Relaxed surfaces of MoB (I41/amd)

Miller indices refer to the conventional cell with roughly a = 3.1 Å, c = 17.0 Å. A slab's termination, or an adsorbate's site, needn't be the most stable one. Unless it was free, the lattice is the bulk crystal's, which may come from another functional.

A (112) slab (16 B and 16 Mo atoms), relaxed in RPBE:
32
Lattice="4.4379 0 0 0 8.829 0 0 0 21.8364" pbc="T T F"
B 3.903 0.725 7.353
B 2.754 5.139 7.353
Mo 1.675 1.312 7.646
Mo 0.544 5.727 7.646
B 1.699 3.747 7.695
B 0.52 8.162 7.695
Mo 3.893 3.087 7.963
Mo 2.764 7.502 7.963
B 1.681 0.09 9.476
B 0.538 4.504 9.476
Mo 3.923 0.768 9.681
Mo 2.734 5.182 9.681
Mo 1.695 2.527 10.04
Mo 0.524 6.942 10.04
B 3.896 3.212 10.211
B 2.761 7.627 10.211
B 2.761 3.944 11.625
B 3.896 8.358 11.625
Mo 1.695 0.214 11.797
Mo 0.524 4.629 11.797
Mo 3.923 1.974 12.155
Mo 2.734 6.388 12.155
B 1.681 2.652 12.361
B 0.538 7.066 12.361
Mo 2.764 4.069 13.874
Mo 3.893 8.483 13.874
B 0.52 3.409 14.141
B 1.699 7.823 14.141
Mo 1.675 1.429 14.19
Mo 0.544 5.844 14.19
B 3.903 2.017 14.483
B 2.754 6.431 14.483

A (112) slab with O added as an adsorbate (32 B, 32 Mo and 1 O atoms), relaxed in RPBE with the first 32 atoms held:
65
Lattice="-8.8758 0 0 -4.4379 -8.829 0 0 0 21.8364" pbc="T T F"
B -9.411 -8.104 6.103
B -4.973 -8.104 6.103
B -10.56 -3.69 6.103
B -6.122 -3.69 6.103
Mo -11.638 -7.517 6.396
Mo -7.2 -7.517 6.396
B -7.177 -5.082 6.445
B -2.739 -5.082 6.445
Mo -8.332 -3.102 6.396
Mo -3.894 -3.102 6.396
B -8.355 -0.667 6.445
B -3.918 -0.667 6.445
Mo -9.421 -5.742 6.713
Mo -4.983 -5.742 6.713
Mo -6.112 -1.327 6.713
Mo -1.674 -1.327 6.713
B -11.632 -8.739 8.226
B -7.194 -8.739 8.226
B -8.338 -4.325 8.226
B -3.9 -4.325 8.226
Mo -9.391 -8.061 8.431
Mo -4.953 -8.061 8.431
Mo -10.58 -3.647 8.431
Mo -6.142 -3.647 8.431
Mo -11.619 -6.302 8.79
Mo -7.181 -6.302 8.79
Mo -8.352 -1.887 8.79
Mo -3.914 -1.887 8.79
B -9.418 -5.617 8.961
B -4.98 -5.617 8.961
B -6.115 -1.202 8.961
B -1.677 -1.202 8.961
B -10.548 -4.893 10.359
B -6.114 -4.898 10.375
B -4.981 -0.474 10.373
B -0.544 -0.476 10.369
Mo -11.615 -8.613 10.547
Mo -7.183 -8.622 10.538
Mo -8.337 -4.205 10.546
Mo -3.923 -4.199 10.539
Mo -9.39 -6.859 10.908
Mo -4.963 -6.866 10.949
Mo -1.705 -2.45 10.899
Mo -6.138 -2.442 10.906
B -11.649 -6.165 11.134
B -7.195 -6.184 11.136
B -8.34 -1.773 11.098
B -3.899 -1.772 11.102
B -3.849 -5.427 12.642
Mo -6.136 -4.751 12.641
Mo -10.526 -4.734 12.596
Mo -0.529 -0.374 12.61
Mo -4.962 -0.345 12.621
B -8.393 -5.407 12.839
Mo -8.315 -2.975 12.941
Mo -3.883 -2.969 12.941
B -7.163 -0.998 12.917
B -2.723 -0.993 12.913
Mo -11.628 -7.42 12.953
Mo -7.231 -7.395 12.977
B -9.428 -6.808 13.23
B -6.114 -2.406 13.244
B -1.683 -2.403 13.234
B -4.863 -6.844 13.451
O -5.885 -6.303 14.235
